Relaxed structures from a DFT study of CH4 adsorbed on Si-terminated NbSi2(10-12)

They can include metastable forms and reference structures, such as a clean host or a free molecule. Learned potentials proposed many of the starting structures, and made any amorphous part.

A slab (CH4Nb27Si60), relaxed in rev-vdW-DF2 with the first 45 atoms held:
92
Lattice="14.3393 0 0 -4.658 10.7008 0 0 0 25" pbc="T T F"
Si 10.837 1.617 6
Si 6.56 2.243 6.037
Si -0.275 5.184 6
Si 9.787 5.81 6.037
Si 2.952 8.751 6
Si -1.325 9.377 6.037
Si 13.782 0.504 6.487
Si 2.67 4.071 6.487
Si 5.897 7.638 6.487
Nb 8.364 0.541 6.881
Si 4.105 1.081 6.863
Nb 11.592 4.108 6.881
Si 7.332 4.648 6.863
Nb 0.479 7.674 6.881
Si 10.559 8.215 6.863
Nb 0.284 2.986 7.313
Nb 3.511 6.553 7.313
Nb 6.738 10.12 7.313
Nb 1.702 0.082 7.744
Nb 4.929 3.648 7.744
Nb 8.156 7.215 7.744
Si 9.119 3.031 7.763
Si -1.993 6.598 7.763
Si 1.234 10.165 7.763
Si 12.238 1.901 8.138
Si 1.126 5.468 8.138
Si 4.353 9.035 8.138
Si 6.803 2.023 8.588
Si 2.526 2.649 8.626
Si 10.03 5.59 8.588
Si 5.753 6.216 8.626
Si -1.082 9.157 8.588
Si 8.981 9.783 8.626
Si 9.748 0.911 9.076
Si -1.364 4.478 9.076
Si 1.863 8.045 9.076
Nb 4.331 0.947 9.47
Si 0.071 1.487 9.451
Nb 7.558 4.514 9.47
Si 3.298 5.054 9.451
Nb 10.785 8.081 9.47
Si 6.525 8.621 9.451
Nb 10.589 3.393 9.901
Nb -0.523 6.96 9.901
Nb 2.704 10.526 9.901
Nb 12.006 0.493 10.309
Si 5.085 3.424 10.323
Nb 0.894 4.061 10.306
Si 8.312 6.992 10.323
Nb 4.121 7.628 10.31
Si -2.8 10.558 10.323
Si 8.221 2.304 10.712
Si 11.448 5.871 10.712
Si 0.336 9.438 10.712
Si 12.835 3.069 11.181
Si 1.723 6.636 11.183
Si 4.95 10.204 11.182
Si 2.725 2.431 11.257
Si 5.952 5.998 11.257
Si 9.18 9.565 11.257
Si 5.708 1.326 11.71
Si 8.935 4.892 11.71
Si -2.177 8.46 11.71
Nb 0.309 1.384 12.034
Nb 3.536 4.95 12.036
Nb 6.764 8.518 12.035
Si 10.462 1.902 12.217
Si -0.651 5.469 12.215
Si 2.576 9.035 12.216
Nb 3.357 0.204 12.409
Nb 6.584 3.771 12.409
Nb 9.811 7.338 12.409
Si 12.267 0.231 12.945
Nb 7.966 0.887 12.866
Si 1.15 3.794 12.938
Nb 11.194 4.454 12.867
Si 4.382 7.361 12.946
Nb 0.081 8.02 12.867
Si 4.204 2.637 13.207
Si 7.431 6.205 13.207
Si -3.681 9.773 13.208
Si 12.822 2.61 13.577
Si 8.919 3.297 13.606
Si 1.699 6.166 13.578
Si -2.193 6.864 13.606
Si 4.928 9.736 13.577
Si 1.033 10.431 13.606
H 1.407 1.974 16.021
H 2.414 3.441 16.212
H 0.634 3.545 16.405
C 1.518 2.917 16.571
H 1.624 2.709 17.642

A slab (CH4Nb27Si60), relaxed in rev-vdW-DF2 with the first 45 atoms held:
92
Lattice="14.3393 0 0 -4.658 10.7008 0 0 0 25" pbc="T T F"
Si 10.837 1.617 6
Si 6.56 2.243 6.037
Si -0.275 5.184 6
Si 9.787 5.81 6.037
Si 2.952 8.751 6
Si -1.325 9.377 6.037
Si 13.782 0.504 6.487
Si 2.67 4.071 6.487
Si 5.897 7.638 6.487
Nb 8.364 0.541 6.881
Si 4.105 1.081 6.863
Nb 11.592 4.108 6.881
Si 7.332 4.648 6.863
Nb 0.479 7.674 6.881
Si 10.559 8.215 6.863
Nb 0.284 2.986 7.313
Nb 3.511 6.553 7.313
Nb 6.738 10.12 7.313
Nb 1.702 0.082 7.744
Nb 4.929 3.648 7.744
Nb 8.156 7.215 7.744
Si 9.119 3.031 7.763
Si -1.993 6.598 7.763
Si 1.234 10.165 7.763
Si 12.238 1.901 8.138
Si 1.126 5.468 8.138
Si 4.353 9.035 8.138
Si 6.803 2.023 8.588
Si 2.526 2.649 8.626
Si 10.03 5.59 8.588
Si 5.753 6.216 8.626
Si -1.082 9.157 8.588
Si 8.981 9.783 8.626
Si 9.748 0.911 9.076
Si -1.364 4.478 9.076
Si 1.863 8.045 9.076
Nb 4.331 0.947 9.47
Si 0.071 1.487 9.451
Nb 7.558 4.514 9.47
Si 3.298 5.054 9.451
Nb 10.785 8.081 9.47
Si 6.525 8.621 9.451
Nb 10.589 3.393 9.901
Nb -0.523 6.96 9.901
Nb 2.704 10.526 9.901
Nb 12.006 0.494 10.307
Si 5.085 3.425 10.323
Nb 0.894 4.061 10.31
Si 8.312 6.991 10.323
Nb 4.121 7.627 10.309
Si -2.8 10.558 10.323
Si 8.221 2.304 10.712
Si 11.448 5.871 10.712
Si 0.336 9.438 10.712
Si 12.835 3.069 11.183
Si 1.723 6.637 11.182
Si 4.95 10.202 11.18
Si 2.725 2.431 11.257
Si 5.953 5.998 11.257
Si 9.179 9.565 11.257
Si 5.708 1.325 11.71
Si 8.935 4.893 11.71
Si -2.177 8.459 11.709
Nb 0.309 1.383 12.036
Nb 3.537 4.951 12.035
Nb 6.764 8.518 12.034
Si 10.461 1.902 12.215
Si -0.651 5.468 12.216
Si 2.577 9.036 12.217
Nb 3.357 0.204 12.409
Nb 6.584 3.771 12.409
Nb 9.812 7.338 12.409
Si 12.261 0.227 12.94
Nb 7.967 0.887 12.867
Si 1.154 3.794 12.946
Nb 11.193 4.453 12.867
Si 4.382 7.364 12.946
Nb 0.081 8.021 12.866
Si 4.204 2.638 13.207
Si 7.431 6.205 13.208
Si -3.68 9.771 13.207
Si 12.811 2.599 13.578
Si 8.919 3.297 13.606
Si 1.7 6.169 13.577
Si -2.194 6.864 13.606
Si 4.937 9.744 13.576
Si 1.034 10.431 13.606
H 7.796 8.894 16.007
H 8.845 10.337 16.142
H 7.082 10.481 16.443
C 7.961 9.832 16.553
H 8.125 9.616 17.615

A slab (CH4Nb27Si60), relaxed in rev-vdW-DF2 with the first 45 atoms held:
92
Lattice="14.3393 0 0 -4.658 10.7008 0 0 0 25" pbc="T T F"
Si 10.837 1.617 6
Si 6.56 2.243 6.037
Si -0.275 5.184 6
Si 9.787 5.81 6.037
Si 2.952 8.751 6
Si -1.325 9.377 6.037
Si 13.782 0.504 6.487
Si 2.67 4.071 6.487
Si 5.897 7.638 6.487
Nb 8.364 0.541 6.881
Si 4.105 1.081 6.863
Nb 11.592 4.108 6.881
Si 7.332 4.648 6.863
Nb 0.479 7.674 6.881
Si 10.559 8.215 6.863
Nb 0.284 2.986 7.313
Nb 3.511 6.553 7.313
Nb 6.738 10.12 7.313
Nb 1.702 0.082 7.744
Nb 4.929 3.648 7.744
Nb 8.156 7.215 7.744
Si 9.119 3.031 7.763
Si -1.993 6.598 7.763
Si 1.234 10.165 7.763
Si 12.238 1.901 8.138
Si 1.126 5.468 8.138
Si 4.353 9.035 8.138
Si 6.803 2.023 8.588
Si 2.526 2.649 8.626
Si 10.03 5.59 8.588
Si 5.753 6.216 8.626
Si -1.082 9.157 8.588
Si 8.981 9.783 8.626
Si 9.748 0.911 9.076
Si -1.364 4.478 9.076
Si 1.863 8.045 9.076
Nb 4.331 0.947 9.47
Si 0.071 1.487 9.451
Nb 7.558 4.514 9.47
Si 3.298 5.054 9.451
Nb 10.785 8.081 9.47
Si 6.525 8.621 9.451
Nb 10.589 3.393 9.901
Nb -0.523 6.96 9.901
Nb 2.704 10.526 9.901
Nb 12.006 0.494 10.309
Si 5.085 3.425 10.323
Nb 0.894 4.06 10.309
Si 8.312 6.991 10.323
Nb 4.121 7.627 10.307
Si -2.8 10.558 10.323
Si 8.221 2.303 10.712
Si 11.448 5.871 10.712
Si 0.335 9.438 10.712
Si 12.835 3.07 11.182
Si 1.723 6.636 11.18
Si 4.95 10.202 11.179
Si 2.726 2.431 11.256
Si 5.952 5.998 11.257
Si 9.179 9.565 11.256
Si 5.708 1.325 11.709
Si 8.935 4.892 11.71
Si -2.177 8.459 11.71
Nb 0.31 1.384 12.035
Nb 3.537 4.951 12.035
Nb 6.764 8.518 12.036
Si 10.462 1.902 12.215
Si -0.65 5.468 12.215
Si 2.577 9.034 12.218
Nb 3.357 0.204 12.41
Nb 6.585 3.771 12.409
Nb 9.812 7.338 12.409
Si 12.267 0.229 12.945
Nb 7.967 0.887 12.866
Si 1.155 3.793 12.945
Nb 11.194 4.454 12.866
Si 4.382 7.364 12.94
Nb 0.082 8.02 12.866
Si 4.204 2.638 13.207
Si 7.431 6.204 13.208
Si -3.682 9.771 13.207
Si 12.814 2.603 13.577
Si 8.919 3.297 13.606
Si 1.7 6.169 13.575
Si -2.193 6.864 13.606
Si 4.938 9.746 13.573
Si 1.033 10.433 13.606
H 2.846 8.725 16.033
H 3.889 7.286 16.271
C 3.209 7.992 16.765
H 2.356 7.445 17.184
H 3.744 8.512 17.569

A slab (CH4Nb27Si60), relaxed in rev-vdW-DF2 with the first 45 atoms held:
92
Lattice="14.3393 0 0 -4.658 10.7008 0 0 0 25" pbc="T T F"
Si 10.837 1.617 6
Si 6.56 2.243 6.037
Si -0.275 5.184 6
Si 9.787 5.81 6.037
Si 2.952 8.751 6
Si -1.325 9.377 6.037
Si 13.782 0.504 6.487
Si 2.67 4.071 6.487
Si 5.897 7.638 6.487
Nb 8.364 0.541 6.881
Si 4.105 1.081 6.863
Nb 11.592 4.108 6.881
Si 7.332 4.648 6.863
Nb 0.479 7.674 6.881
Si 10.559 8.215 6.863
Nb 0.284 2.986 7.313
Nb 3.511 6.553 7.313
Nb 6.738 10.12 7.313
Nb 1.702 0.082 7.744
Nb 4.929 3.648 7.744
Nb 8.156 7.215 7.744
Si 9.119 3.031 7.763
Si -1.993 6.598 7.763
Si 1.234 10.165 7.763
Si 12.238 1.901 8.138
Si 1.126 5.468 8.138
Si 4.353 9.035 8.138
Si 6.803 2.023 8.588
Si 2.526 2.649 8.626
Si 10.03 5.59 8.588
Si 5.753 6.216 8.626
Si -1.082 9.157 8.588
Si 8.981 9.783 8.626
Si 9.748 0.911 9.076
Si -1.364 4.478 9.076
Si 1.863 8.045 9.076
Nb 4.331 0.947 9.47
Si 0.071 1.487 9.451
Nb 7.558 4.514 9.47
Si 3.298 5.054 9.451
Nb 10.785 8.081 9.47
Si 6.525 8.621 9.451
Nb 10.589 3.393 9.901
Nb -0.523 6.96 9.901
Nb 2.704 10.526 9.901
Nb 12.006 0.493 10.31
Si 5.085 3.425 10.323
Nb 0.894 4.061 10.307
Si 8.312 6.992 10.323
Nb 4.121 7.628 10.31
Si -2.8 10.558 10.323
Si 8.221 2.304 10.712
Si 11.448 5.871 10.712
Si 0.336 9.438 10.712
Si 12.835 3.069 11.18
Si 1.723 6.636 11.183
Si 4.95 10.204 11.182
Si 2.725 2.431 11.257
Si 5.952 5.998 11.257
Si 9.18 9.565 11.257
Si 5.708 1.326 11.71
Si 8.935 4.892 11.71
Si -2.177 8.46 11.71
Nb 0.31 1.384 12.033
Nb 3.536 4.95 12.036
Nb 6.764 8.518 12.035
Si 10.462 1.902 12.216
Si -0.651 5.469 12.215
Si 2.576 9.036 12.216
Nb 3.357 0.204 12.409
Nb 6.584 3.771 12.409
Nb 9.811 7.338 12.409
Si 12.268 0.23 12.946
Nb 7.966 0.887 12.866
Si 1.149 3.794 12.94
Nb 11.194 4.454 12.867
Si 4.381 7.361 12.946
Nb 0.081 8.02 12.867
Si 4.205 2.637 13.207
Si 7.431 6.205 13.207
Si -3.681 9.772 13.208
Si 12.821 2.61 13.576
Si 8.919 3.297 13.606
Si 1.698 6.166 13.578
Si -2.193 6.864 13.606
Si 4.928 9.736 13.577
Si 1.033 10.431 13.606
H 1.08 1.604 16.057
H 2.289 2.92 16.116
H 0.557 3.282 16.413
C 1.356 2.542 16.554
H 1.502 2.363 17.625

A slab (CH4Nb27Si60), relaxed in rev-vdW-DF2 with the first 45 atoms held:
92
Lattice="14.3393 0 0 -4.658 10.7008 0 0 0 25" pbc="T T F"
Si 10.837 1.617 6
Si 6.56 2.243 6.037
Si -0.275 5.184 6
Si 9.787 5.81 6.037
Si 2.952 8.751 6
Si -1.325 9.377 6.037
Si 13.782 0.504 6.487
Si 2.67 4.071 6.487
Si 5.897 7.638 6.487
Nb 8.364 0.541 6.881
Si 4.105 1.081 6.863
Nb 11.592 4.108 6.881
Si 7.332 4.648 6.863
Nb 0.479 7.674 6.881
Si 10.559 8.215 6.863
Nb 0.284 2.986 7.313
Nb 3.511 6.553 7.313
Nb 6.738 10.12 7.313
Nb 1.702 0.082 7.744
Nb 4.929 3.648 7.744
Nb 8.156 7.215 7.744
Si 9.119 3.031 7.763
Si -1.993 6.598 7.763
Si 1.234 10.165 7.763
Si 12.238 1.901 8.138
Si 1.126 5.468 8.138
Si 4.353 9.035 8.138
Si 6.803 2.023 8.588
Si 2.526 2.649 8.626
Si 10.03 5.59 8.588
Si 5.753 6.216 8.626
Si -1.082 9.157 8.588
Si 8.981 9.783 8.626
Si 9.748 0.911 9.076
Si -1.364 4.478 9.076
Si 1.863 8.045 9.076
Nb 4.331 0.947 9.47
Si 0.071 1.487 9.451
Nb 7.558 4.514 9.47
Si 3.298 5.054 9.451
Nb 10.785 8.081 9.47
Si 6.525 8.621 9.451
Nb 10.589 3.393 9.901
Nb -0.523 6.96 9.901
Nb 2.704 10.526 9.901
Nb 12.006 0.493 10.307
Si 5.085 3.425 10.323
Nb 0.894 4.061 10.309
Si 8.312 6.991 10.324
Nb 4.121 7.627 10.309
Si -2.8 10.558 10.323
Si 8.221 2.304 10.712
Si 11.448 5.87 10.712
Si 0.336 9.438 10.712
Si 12.835 3.068 11.179
Si 1.723 6.637 11.182
Si 4.95 10.203 11.181
Si 2.725 2.431 11.256
Si 5.953 5.998 11.256
Si 9.18 9.565 11.257
Si 5.708 1.325 11.71
Si 8.935 4.892 11.71
Si -2.177 8.459 11.71
Nb 0.31 1.384 12.036
Nb 3.537 4.951 12.035
Nb 6.764 8.518 12.035
Si 10.462 1.9 12.218
Si -0.65 5.469 12.215
Si 2.577 9.036 12.215
Nb 3.357 0.204 12.409
Nb 6.584 3.771 12.41
Nb 9.812 7.338 12.41
Si 12.267 0.229 12.939
Nb 7.967 0.887 12.866
Si 1.155 3.796 12.945
Nb 11.194 4.454 12.866
Si 4.382 7.36 12.945
Nb 0.081 8.021 12.866
Si 4.204 2.638 13.206
Si 7.43 6.205 13.208
Si -3.681 9.771 13.208
Si 12.822 2.611 13.573
Si 8.919 3.297 13.607
Si 1.7 6.17 13.577
Si -2.193 6.863 13.606
Si 4.927 9.735 13.575
Si 1.034 10.431 13.605
H 10.764 1.211 16.043
H 7.316 10.613 16.298
C 11.505 0.8 16.741
H 12.273 1.556 16.947
H 11.008 0.52 17.677
